Relaxed structures: amorphous Al0.9Nd0.1O0.91N0.39 on GaN

The learned potential PET-MAD made the insulator by melting and quenching. DFT then relaxed each cell, the stacks only partly.

A periodic stack with two interfaces, and hydrogen caps where the channel is cut (Al54Ga120H18N146Nd6O60), relaxed in r2SCAN:
404
Lattice="9.5674 5.5237 0 -9.5674 5.5237 0 0 0 47.9585" pbc="T T T"
Ga -6.424 5.564 0.005
Ga 6.404 5.496 0.146
Ga 0.005 0.006 0.184
Ga -1.608 8.245 0.202
Ga 1.637 8.32 0.211
N -3.21 1.853 0.615
N 3.182 1.901 0.555
N 4.808 4.544 0.613
N -4.819 4.577 0.556
N -1.533 4.598 0.593
N 1.634 4.642 0.625
N 3.231 7.325 0.601
N 0.003 1.865 0.662
N -7.957 4.647 0.747
N -3.208 7.282 0.672
N 0.037 7.355 0.712
N -1.576 10.103 0.742
Ga 3.188 1.86 2.542
Ga -4.786 4.597 2.542
Ga -3.195 1.855 2.58
Ga 0.003 1.861 2.602
Ga -1.584 4.609 2.556
Ga 1.6 4.613 2.563
Ga 4.776 4.585 2.571
Ga -3.209 7.347 2.597
Ga 3.212 7.348 2.575
Ga 0.004 7.351 2.634
Ga -7.965 4.616 2.66
Ga -1.594 10.124 2.663
N 0 0 3.237
N -4.784 2.762 3.237
N -1.595 2.762 3.237
N 1.595 2.762 3.237
N 4.784 2.762 3.237
N -6.378 5.524 3.237
N -3.189 5.524 3.237
N 0 5.524 3.237
N 3.189 5.524 3.237
N 6.378 5.524 3.237
N -1.595 8.286 3.237
N 1.595 8.286 3.237
Ga 0 0 5.194
Ga -4.784 2.762 5.194
Ga -1.595 2.762 5.194
Ga 1.595 2.762 5.194
Ga 4.784 2.762 5.194
Ga -6.378 5.524 5.194
Ga -3.189 5.524 5.194
Ga 0 5.524 5.194
Ga 3.189 5.524 5.194
Ga 6.378 5.524 5.194
Ga -1.595 8.286 5.194
Ga 1.595 8.286 5.194
N -3.189 1.841 5.835
N 0 1.841 5.835
N 3.189 1.841 5.835
N -7.973 4.603 5.835
N -4.784 4.603 5.835
N -1.595 4.603 5.835
N 1.595 4.603 5.835
N 4.784 4.603 5.835
N 7.973 4.603 5.835
N -3.189 7.365 5.835
N 0 7.365 5.835
N 3.189 7.365 5.835
Ga -3.189 1.841 7.792
Ga 0 1.841 7.792
Ga 3.189 1.841 7.792
Ga -7.973 4.603 7.792
Ga -4.784 4.603 7.792
Ga -1.595 4.603 7.792
Ga 1.595 4.603 7.792
Ga 4.784 4.603 7.792
Ga 7.973 4.603 7.792
Ga -3.189 7.365 7.792
Ga 0 7.365 7.792
Ga 3.189 7.365 7.792
N 0 0 8.432
N -4.784 2.762 8.432
N -1.595 2.762 8.432
N 1.595 2.762 8.432
N 4.784 2.762 8.432
N -6.378 5.524 8.432
N -3.189 5.524 8.432
N 0 5.524 8.432
N 3.189 5.524 8.432
N 6.378 5.524 8.432
N -1.595 8.286 8.432
N 1.595 8.286 8.432
Ga 0 0 10.389
Ga -4.784 2.762 10.389
Ga -1.595 2.762 10.389
Ga 1.595 2.762 10.389
Ga 4.784 2.762 10.389
Ga -6.378 5.524 10.389
Ga -3.189 5.524 10.389
Ga 0 5.524 10.389
Ga 3.189 5.524 10.389
Ga 6.378 5.524 10.389
Ga -1.595 8.286 10.389
Ga 1.595 8.286 10.389
N -3.189 1.841 11.029
N 0 1.841 11.029
N 3.189 1.841 11.029
N -7.973 4.603 11.029
N -4.784 4.603 11.029
N -1.595 4.603 11.029
N 1.595 4.603 11.029
N 4.784 4.603 11.029
N 7.973 4.603 11.029
N -3.189 7.365 11.029
N 0 7.365 11.029
N 3.189 7.365 11.029
H -3.189 1.841 12.049
H 0 1.841 12.049
H 3.189 1.841 12.049
H -7.973 4.603 12.049
H -1.595 4.603 12.049
H 4.784 4.603 12.049
H -3.189 7.365 12.049
H 0 7.365 12.049
H 3.189 7.365 12.049
H -3.189 1.841 16.009
H 0 1.841 16.009
H 3.189 1.841 16.009
H -7.973 4.603 16.009
H -1.595 4.603 16.009
H 4.784 4.603 16.009
H -3.189 7.365 16.009
H 0 7.365 16.009
H 3.189 7.365 16.009
N -3.189 1.841 17.029
N 0 1.841 17.029
N 3.189 1.841 17.029
N -7.973 4.603 17.029
N -4.784 4.603 17.029
N -1.595 4.603 17.029
N 1.595 4.603 17.029
N 4.784 4.603 17.029
N 7.973 4.603 17.029
N -3.189 7.365 17.029
N 0 7.365 17.029
N 3.189 7.365 17.029
Ga 0 0 17.669
Ga -4.784 2.762 17.669
Ga -1.595 2.762 17.669
Ga 1.595 2.762 17.669
Ga 4.784 2.762 17.669
Ga -6.378 5.524 17.669
Ga -3.189 5.524 17.669
Ga 0 5.524 17.669
Ga 3.189 5.524 17.669
Ga 6.378 5.524 17.669
Ga -1.595 8.286 17.669
Ga 1.595 8.286 17.669
N 0 0 19.626
N -4.784 2.762 19.626
N -1.595 2.762 19.626
N 1.595 2.762 19.626
N 4.784 2.762 19.626
N -6.378 5.524 19.626
N -3.189 5.524 19.626
N 0 5.524 19.626
N 3.189 5.524 19.626
N 6.378 5.524 19.626
N -1.595 8.286 19.626
N 1.595 8.286 19.626
Ga -3.189 1.841 20.266
Ga 0 1.841 20.266
Ga 3.189 1.841 20.266
Ga -7.973 4.603 20.266
Ga -4.784 4.603 20.266
Ga -1.595 4.603 20.266
Ga 1.595 4.603 20.266
Ga 4.784 4.603 20.266
Ga 7.973 4.603 20.266
Ga -3.189 7.365 20.266
Ga 0 7.365 20.266
Ga 3.189 7.365 20.266
N -3.189 1.841 22.223
N 0 1.841 22.223
N 3.189 1.841 22.223
N -7.973 4.603 22.223
N -4.784 4.603 22.223
N -1.595 4.603 22.223
N 1.595 4.603 22.223
N 4.784 4.603 22.223
N 7.973 4.603 22.223
N -3.189 7.365 22.223
N 0 7.365 22.223
N 3.189 7.365 22.223
Ga 0 0 22.863
Ga -4.784 2.762 22.863
Ga -1.595 2.762 22.863
Ga 1.595 2.762 22.863
Ga 4.784 2.762 22.863
Ga -6.378 5.524 22.863
Ga -3.189 5.524 22.863
Ga 0 5.524 22.863
Ga 3.189 5.524 22.863
Ga 6.378 5.524 22.863
Ga -1.595 8.286 22.863
Ga 1.595 8.286 22.863
N 0 0 24.82
N -4.784 2.762 24.82
N -1.595 2.762 24.82
N 1.595 2.762 24.82
N 4.784 2.762 24.82
N -6.378 5.524 24.82
N -3.189 5.524 24.82
N 0 5.524 24.82
N 3.189 5.524 24.82
N 6.378 5.524 24.82
N -1.595 8.286 24.82
N 1.595 8.286 24.82
Ga -0.008 1.836 25.449
Ga 1.598 4.599 25.427
Ga 4.784 4.602 25.426
Ga 6.362 7.369 25.438
Ga -7.978 4.607 25.509
Ga -4.787 4.612 25.536
Ga -1.597 4.605 25.457
Ga 7.986 4.615 25.46
Ga -6.388 7.352 25.494
Ga -3.192 7.355 25.462
Ga 0.007 7.374 25.46
Ga 3.187 7.379 25.465
N -0.05 1.851 27.379
N -1.574 4.599 27.405
N 1.606 4.592 27.352
N 4.783 4.594 27.355
N 7.992 4.637 27.407
N -3.208 7.349 27.422
N -0.015 7.381 27.424
N 3.16 7.398 27.398
N 6.314 7.365 27.369
N 3.144 1.822 27.485
N -4.777 4.635 27.532
N 1.558 10.135 27.459
Ga -1.668 2.742 27.968
Ga 1.524 2.757 28.004
Ga 4.749 2.761 27.98
Ga 0.036 5.525 27.965
Ga 3.191 5.542 27.955
Ga 6.367 5.538 27.954
Ga -1.614 8.311 27.965
Ga 1.574 8.304 28.109
Ga 4.758 8.289 28.126
Ga 0.011 0.065 28.171
Ga -3.126 5.511 28.16
Ga -6.429 5.489 28.257
O -1.969 2.663 29.806
O 1.103 2.989 29.835
O 6.359 5.278 29.821
N 3.265 5.457 29.85
O 0.395 5.58 29.806
O -1.823 8.478 29.837
O 4.939 2.896 29.874
O -6.749 5.407 30.029
O 1.759 8.112 29.953
O 4.687 8.152 29.955
N -0.199 0.326 30.078
N -2.737 5.657 30.076
Al 7.947 4.683 30.416
Al 1.74 4.57 30.475
Al 4.799 4.625 30.456
Al 3.294 7.256 30.542
Al -3.256 7.425 30.481
Al -0.423 2.392 30.705
Al -2.782 3.864 30.941
Al -0.934 5.737 30.938
Al -8.062 5.692 31.18
O -1.039 4.086 31.528
Al 1.157 8.237 31.681
O -0.362 7.189 31.872
O 2.017 4.189 32.122
O 4.847 5.065 32.115
O 2.609 7.304 32.176
O -3.185 7.497 32.179
O -1.767 9.853 32.193
O 0.177 1.762 32.282
O -6.965 6.737 32.285
O -3.643 3.68 32.455
N 0.912 9.908 32.469
Al -1.656 8.064 32.746
Al 1.721 2.618 32.883
O 7.172 6.598 32.879
Al 6.312 5.06 33.04
Al 8.922 5.839 33.02
Nd -5.527 5.107 33.065
Al -3.188 2.479 33.746
Nd 3.319 5.512 33.922
O 4.775 7.552 34.416
O -1.623 7.847 34.434
O 1.872 3.227 34.481
N 5.957 4.244 34.552
O -4.6 6.614 34.569
O 9.03 5.759 34.765
Al -3.419 7.922 34.823
O -2.045 2.759 34.991
Nd 0.782 9.269 35.062
N -6.44 4.523 35.182
O 2.22 7.23 35.348
Al 3.727 8.325 35.671
Al -1.35 1.475 35.899
Al -5.601 6.039 35.956
Al 7.08 4.303 36.144
Al 1.449 3.008 36.151
O 0.896 4.689 36.636
N 3.724 5.206 36.646
N 3.018 2.085 36.743
N -3.558 8.353 36.699
O -0.811 9.264 36.729
Al 4.269 3.463 36.794
Al 2.067 6.102 36.786
O 0.065 2.093 36.874
N 6.945 6.013 36.897
Al 5.046 6.35 37.407
N -4.637 5.646 37.472
N 4.136 8.03 37.479
Al -0.215 5.457 37.935
Al -3.447 6.972 37.942
N 0.95 6.913 38.041
O -1.657 6.655 38.154
Al -0.591 8.304 38.237
Al -5.044 4.135 38.425
Al -6.209 6.786 38.43
Al 0.144 2.3 38.685
Al 7.362 5.629 38.683
O 5.508 5.519 39.005
N -0.295 4.067 39.191
N -4.74 7.822 39.211
O -1.276 1.448 39.299
O 1.673 1.602 39.275
O -6.47 5.125 39.252
O 0.579 9.186 39.362
N -1.94 9.436 39.441
Al 5.757 3.854 39.627
Nd 2.317 7.845 39.67
O -4.367 3.479 39.899
Nd -2.37 3.078 40.616
Al -7.488 5.847 40.596
Al 0.185 4.926 40.693
Al -0.516 9.536 40.744
O 1.702 5.746 41.002
Al -4.904 7.523 41.07
O -9.149 5.523 41.321
O 5.262 3.722 41.397
O 2.917 1.85 41.58
N -3.993 6.092 41.667
O 6.589 6.546 41.665
O -6.606 4.439 41.792
N 0.508 8.12 41.947
N -1.051 4.835 41.989
Al 6.201 4.913 42.294
O -1.724 9.678 42.328
Al -4.925 4.725 42.428
Al -2.368 6.006 42.351
Al 1.574 6.469 42.619
Al 2.069 2.885 42.761
Al 0.043 0.684 42.928
O 0.425 2.394 42.877
Al 1.813 9.129 42.916
Al -0.902 8.344 43.145
N -3.588 3.443 43.34
Al 6.388 7.166 43.298
O 1.645 4.707 43.515
N 2.625 7.572 43.642
O -8.223 5.261 43.779
N -1.885 6.956 43.818
O -1.494 0.993 43.889
N 5.328 5.683 43.864
O 2.999 2.679 44.238
O -5.251 5.374 44.15
Nd -0.808 4.198 44.445
O 0.028 8.919 44.509
Al 3.894 6.854 44.742
Al -4.175 4.15 44.984
Al 2.33 4.172 45.12
Al -5.815 6.809 45.059
Al 5.225 4.547 45.379
Al -2.83 7.056 45.405
Al 1.201 10.209 45.463
Al 7.988 6.315 45.623
Al 0.071 7.634 45.696
N -4.437 8.098 45.833
N 3.549 5.328 45.917
O 4.656 8.222 45.878
N -3.096 5.292 45.962
O 0.251 5.9 46.017
O -1.672 2.479 46.102
O 1.186 3.313 46.113
O -6.88 5.762 46.143
O 6.619 5.331 46.246
O 9.447 5.564 46.271
O -1.563 7.914 46.363
O 1.432 8.624 46.377
Ga -3.162 5.442 47.837
Ga 3.236 5.485 47.835
Ga -4.712 8.221 47.82
Ga 4.763 8.261 47.815
Ga -1.591 2.766 47.93
Ga 1.536 2.823 47.871
Ga 0.064 5.547 47.886

A periodic stack with two interfaces, and hydrogen caps where the channel is cut (Al54Ga120H18N146Nd6O60), relaxed in r2SCAN:
404
Lattice="9.5674 5.5237 0 -9.5674 5.5237 0 0 0 46.9774" pbc="T T T"
Ga 6.278 5.558 0.02
Ga 4.77 2.776 0.114
Ga -0.033 5.53 0.125
Ga 3.187 5.624 0.067
Ga -1.637 8.282 0.172
N -4.848 4.655 0.504
N -3.193 1.892 0.584
N 0.01 1.899 0.584
N -1.664 4.618 0.612
N 3.174 7.471 0.569
N 1.478 10.144 0.621
N 3.146 1.833 0.667
N 4.718 4.642 0.72
N 7.89 4.615 0.689
N 1.597 4.662 0.659
N -3.221 7.341 0.682
N -0.015 7.375 0.674
Ga -3.188 1.855 2.544
Ga -4.789 4.609 2.518
Ga 3.177 1.835 2.6
Ga -0.002 1.853 2.554
Ga -1.617 4.596 2.567
Ga 1.601 4.605 2.609
Ga 4.781 4.611 2.63
Ga 7.963 4.613 2.616
Ga -3.197 7.348 2.616
Ga 0.008 7.368 2.623
Ga 3.195 7.39 2.558
Ga 1.576 10.13 2.574
N 0 0 3.237
N -4.784 2.762 3.237
N -1.595 2.762 3.237
N 1.595 2.762 3.237
N 4.784 2.762 3.237
N -6.378 5.524 3.237
N -3.189 5.524 3.237
N 0 5.524 3.237
N 3.189 5.524 3.237
N 6.378 5.524 3.237
N -1.595 8.286 3.237
N 1.595 8.286 3.237
Ga 0 0 5.194
Ga -4.784 2.762 5.194
Ga -1.595 2.762 5.194
Ga 1.595 2.762 5.194
Ga 4.784 2.762 5.194
Ga -6.378 5.524 5.194
Ga -3.189 5.524 5.194
Ga 0 5.524 5.194
Ga 3.189 5.524 5.194
Ga 6.378 5.524 5.194
Ga -1.595 8.286 5.194
Ga 1.595 8.286 5.194
N -3.189 1.841 5.835
N 0 1.841 5.835
N 3.189 1.841 5.835
N -7.973 4.603 5.835
N -4.784 4.603 5.835
N -1.595 4.603 5.835
N 1.595 4.603 5.835
N 4.784 4.603 5.835
N 7.973 4.603 5.835
N -3.189 7.365 5.835
N 0 7.365 5.835
N 3.189 7.365 5.835
Ga -3.189 1.841 7.792
Ga 0 1.841 7.792
Ga 3.189 1.841 7.792
Ga -7.973 4.603 7.792
Ga -4.784 4.603 7.792
Ga -1.595 4.603 7.792
Ga 1.595 4.603 7.792
Ga 4.784 4.603 7.792
Ga 7.973 4.603 7.792
Ga -3.189 7.365 7.792
Ga 0 7.365 7.792
Ga 3.189 7.365 7.792
N 0 0 8.432
N -4.784 2.762 8.432
N -1.595 2.762 8.432
N 1.595 2.762 8.432
N 4.784 2.762 8.432
N -6.378 5.524 8.432
N -3.189 5.524 8.432
N 0 5.524 8.432
N 3.189 5.524 8.432
N 6.378 5.524 8.432
N -1.595 8.286 8.432
N 1.595 8.286 8.432
Ga 0 0 10.389
Ga -4.784 2.762 10.389
Ga -1.595 2.762 10.389
Ga 1.595 2.762 10.389
Ga 4.784 2.762 10.389
Ga -6.378 5.524 10.389
Ga -3.189 5.524 10.389
Ga 0 5.524 10.389
Ga 3.189 5.524 10.389
Ga 6.378 5.524 10.389
Ga -1.595 8.286 10.389
Ga 1.595 8.286 10.389
N -3.189 1.841 11.029
N 0 1.841 11.029
N 3.189 1.841 11.029
N -7.973 4.603 11.029
N -4.784 4.603 11.029
N -1.595 4.603 11.029
N 1.595 4.603 11.029
N 4.784 4.603 11.029
N 7.973 4.603 11.029
N -3.189 7.365 11.029
N 0 7.365 11.029
N 3.189 7.365 11.029
H -3.189 1.841 12.049
H 0 1.841 12.049
H 3.189 1.841 12.049
H -7.973 4.603 12.049
H -1.595 4.603 12.049
H 4.784 4.603 12.049
H -3.189 7.365 12.049
H 0 7.365 12.049
H 3.189 7.365 12.049
H -3.189 1.841 16.009
H 0 1.841 16.009
H 3.189 1.841 16.009
H -7.973 4.603 16.009
H -1.595 4.603 16.009
H 4.784 4.603 16.009
H -3.189 7.365 16.009
H 0 7.365 16.009
H 3.189 7.365 16.009
N -3.189 1.841 17.029
N 0 1.841 17.029
N 3.189 1.841 17.029
N -7.973 4.603 17.029
N -4.784 4.603 17.029
N -1.595 4.603 17.029
N 1.595 4.603 17.029
N 4.784 4.603 17.029
N 7.973 4.603 17.029
N -3.189 7.365 17.029
N 0 7.365 17.029
N 3.189 7.365 17.029
Ga 0 0 17.669
Ga -4.784 2.762 17.669
Ga -1.595 2.762 17.669
Ga 1.595 2.762 17.669
Ga 4.784 2.762 17.669
Ga -6.378 5.524 17.669
Ga -3.189 5.524 17.669
Ga 0 5.524 17.669
Ga 3.189 5.524 17.669
Ga 6.378 5.524 17.669
Ga -1.595 8.286 17.669
Ga 1.595 8.286 17.669
N 0 0 19.626
N -4.784 2.762 19.626
N -1.595 2.762 19.626
N 1.595 2.762 19.626
N 4.784 2.762 19.626
N -6.378 5.524 19.626
N -3.189 5.524 19.626
N 0 5.524 19.626
N 3.189 5.524 19.626
N 6.378 5.524 19.626
N -1.595 8.286 19.626
N 1.595 8.286 19.626
Ga -3.189 1.841 20.266
Ga 0 1.841 20.266
Ga 3.189 1.841 20.266
Ga -7.973 4.603 20.266
Ga -4.784 4.603 20.266
Ga -1.595 4.603 20.266
Ga 1.595 4.603 20.266
Ga 4.784 4.603 20.266
Ga 7.973 4.603 20.266
Ga -3.189 7.365 20.266
Ga 0 7.365 20.266
Ga 3.189 7.365 20.266
N -3.189 1.841 22.223
N 0 1.841 22.223
N 3.189 1.841 22.223
N -7.973 4.603 22.223
N -4.784 4.603 22.223
N -1.595 4.603 22.223
N 1.595 4.603 22.223
N 4.784 4.603 22.223
N 7.973 4.603 22.223
N -3.189 7.365 22.223
N 0 7.365 22.223
N 3.189 7.365 22.223
Ga 0 0 22.863
Ga -4.784 2.762 22.863
Ga -1.595 2.762 22.863
Ga 1.595 2.762 22.863
Ga 4.784 2.762 22.863
Ga -6.378 5.524 22.863
Ga -3.189 5.524 22.863
Ga 0 5.524 22.863
Ga 3.189 5.524 22.863
Ga 6.378 5.524 22.863
Ga -1.595 8.286 22.863
Ga 1.595 8.286 22.863
N 0 0 24.82
N -4.784 2.762 24.82
N -1.595 2.762 24.82
N 1.595 2.762 24.82
N 4.784 2.762 24.82
N -6.378 5.524 24.82
N -3.189 5.524 24.82
N 0 5.524 24.82
N 3.189 5.524 24.82
N 6.378 5.524 24.82
N -1.595 8.286 24.82
N 1.595 8.286 24.82
Ga -6.369 7.361 25.438
Ga 1.6 10.122 25.436
Ga -0.002 1.835 25.476
Ga -4.768 4.592 25.468
Ga -1.592 4.61 25.469
Ga 1.598 4.609 25.463
Ga 4.801 4.615 25.487
Ga 7.968 4.606 25.491
Ga -3.182 7.353 25.463
Ga 0 7.357 25.484
Ga 3.196 7.36 25.464
Ga 6.377 7.358 25.502
N -4.72 4.543 27.417
N -7.91 4.569 27.355
N -1.571 4.616 27.395
N 1.646 4.575 27.396
N -6.313 7.337 27.393
N -3.162 7.328 27.419
N 0.022 7.338 27.447
N 3.221 7.314 27.414
N -1.562 10.123 27.441
N 0.026 1.809 27.471
N 4.878 4.612 27.466
N 6.404 7.348 27.473
Ga 1.644 2.73 27.973
Ga -1.568 2.797 28.039
Ga -6.313 5.465 28
Ga -4.722 8.293 27.957
Ga 1.622 8.255 27.997
Ga -3.154 5.487 28.116
Ga 3.238 5.472 28.075
Ga 4.789 8.235 28.098
Ga -1.561 8.279 28.074
Ga 0.067 10.978 28.054
Ga 0.036 5.486 28.152
Ga 6.488 5.54 28.265
O 2.047 2.75 29.837
O 0.327 10.58 29.824
O -1.783 3.003 29.871
N -6.231 5.479 29.909
O -1.856 8.257 29.876
O 1.848 8.317 29.865
N 0.08 5.126 29.972
N 3.248 5.427 30.026
O -4.704 8.285 29.998
O 4.468 8.315 30.01
N -3.199 5.508 30.102
N 6.514 5.644 30.213
Al 1.632 4.381 30.501
Al -7.722 4.502 30.529
Al -6.207 7.251 30.463
Al 3.016 7.215 30.639
Al -3.174 7.359 30.584
Al -4.751 4.487 30.681
Al -1.544 4.653 30.689
Al 4.923 4.862 30.758
Al -2.231 1.683 30.982
Nd -1.024 9.86 31.625
O -0.667 1.296 31.772
O -3.085 2.671 32.073
O -6.009 7.079 32.147
O 1.35 3.835 32.235
O -2.96 7.724 32.279
N 1.722 9.941 32.341
O -5.074 4.449 32.426
N 2.514 6.813 32.421
O -0.148 7.738 32.383
O 4.744 4.86 32.517
O -1.437 5.118 32.49
Al 0.474 2.144 32.79
Al -1.56 6.886 32.936
Al -6.556 5.602 33.119
Al 1.438 8.27 33.072
Al 1.476 5.373 33.178
Al -3.948 3.39 33.333
Al 3.954 6.188 33.436
O 1.644 1.31 33.81
Nd 4.089 2.838 34.007
O -1.099 10.05 34
Al -1.251 4.236 34.16
O 4.799 7.525 34.233
O -0.369 2.688 34.256
O 2.906 5.065 34.411
N 0.298 5.294 34.633
O -5.471 5.979 34.583
N -2.99 4.163 34.716
O -1.674 7.295 34.675
N 1.208 8.259 34.904
Al -2.121 9.037 35.038
Al 0.303 9.826 35.147
Al -0.015 6.973 35.438
Al 0.778 1.863 35.52
Al -4.243 5.176 35.534
N 5.786 3.614 35.735
Al 1.663 4.641 35.701
O 2.315 2.926 35.769
Al 5.246 7.698 35.976
O -8.544 5.634 36.091
O 6.588 6.561 36.376
O -0.961 9.277 36.373
O -4.779 3.776 36.7
O 4.113 6.492 36.743
Al 5.307 5.115 36.894
O -0.05 2.772 36.977
O -4.073 6.225 37.045
N -0.051 6.621 37.26
Al -3.734 8 37.326
Al 2.764 3.194 37.511
O 1.937 4.793 37.453
Al -0.749 8.228 37.772
Al -8.43 5.05 37.851
Al 7.494 6.445 37.89
N 4.468 3.542 37.977
Al -4.911 4.957 38.06
Nd 2.262 7.065 38.072
O -0.424 0.373 38.211
Nd -0.92 4.679 38.302
O 1.952 1.936 38.381
O -2.348 8.083 38.474
O 0.705 8.946 38.489
N -6.671 5.084 38.634
O 6.115 5.552 38.633
Al 0.126 2.044 38.761
O -1.853 2.357 38.899
Al 5.002 4.418 39.485
N -4.183 4.531 39.734
Al -7.081 6.602 39.862
N 0.388 3.531 39.983
O 3.495 5.29 40.008
Al -6.016 4.175 40.168
O 3.384 7.956 40.281
O 0.721 0.959 40.418
Al 2.065 4.179 40.38
O -1.531 5.671 40.559
Nd -3.318 2.226 40.726
O 3.045 2.613 40.729
N 5.687 3.767 40.977
Al -3.218 5.383 41.019
O 1.448 5.814 41.03
O -6.695 5.38 41.236
Nd -1.665 8.48 41.271
Al 3.099 6.58 41.378
Al -0.003 2.456 41.614
Al -0.171 5.527 41.739
Al 4.448 2.574 41.878
Al -8.377 5.499 41.862
O -3.645 6.87 41.92
N -1.696 1.821 42.171
O 4.829 6.45 42.348
O -3.559 4.388 42.536
Al 5.586 4.821 42.466
O 0.118 4.059 42.674
N 0.675 9.521 42.662
N -0.572 6.916 42.883
N 0.878 1.387 43.026
O 4.053 4.012 42.976
O 7.159 4.253 43.011
O 2.589 7.206 42.995
O -5.698 6.901 43.222
Al -4.203 5.976 43.446
Al 0.979 7.863 43.351
Al -0.897 1.37 43.836
Al 4.066 7.028 44.039
Al 2.33 1.598 44.117
Al -3.025 3.653 44.218
Al 0.208 3.921 44.445
Al 0.994 10.18 44.415
Al -1.409 6.566 44.486
Al 3.561 3.994 44.666
Al -2.005 9.85 44.694
N -3.019 5.567 44.83
N -4.552 2.812 44.852
N -1.36 2.921 44.884
N 1.864 3.195 45.019
N 9.018 5.43 45.045
O -7.193 5.641 45.126
O 3.445 5.706 45.138
O 1.28 8.502 45.062
O 6.209 5.285 45.198
O -0.104 5.529 45.217
O 4.645 2.82 45.311
O -1.674 8.175 45.26
Ga -4.764 2.814 46.745
Ga -1.587 2.785 46.834
Ga -3.238 5.571 46.818
Ga 1.641 2.828 46.937
Ga -6.514 5.547 46.949
Ga 9.423 5.579 46.938
Ga 1.525 8.317 46.937
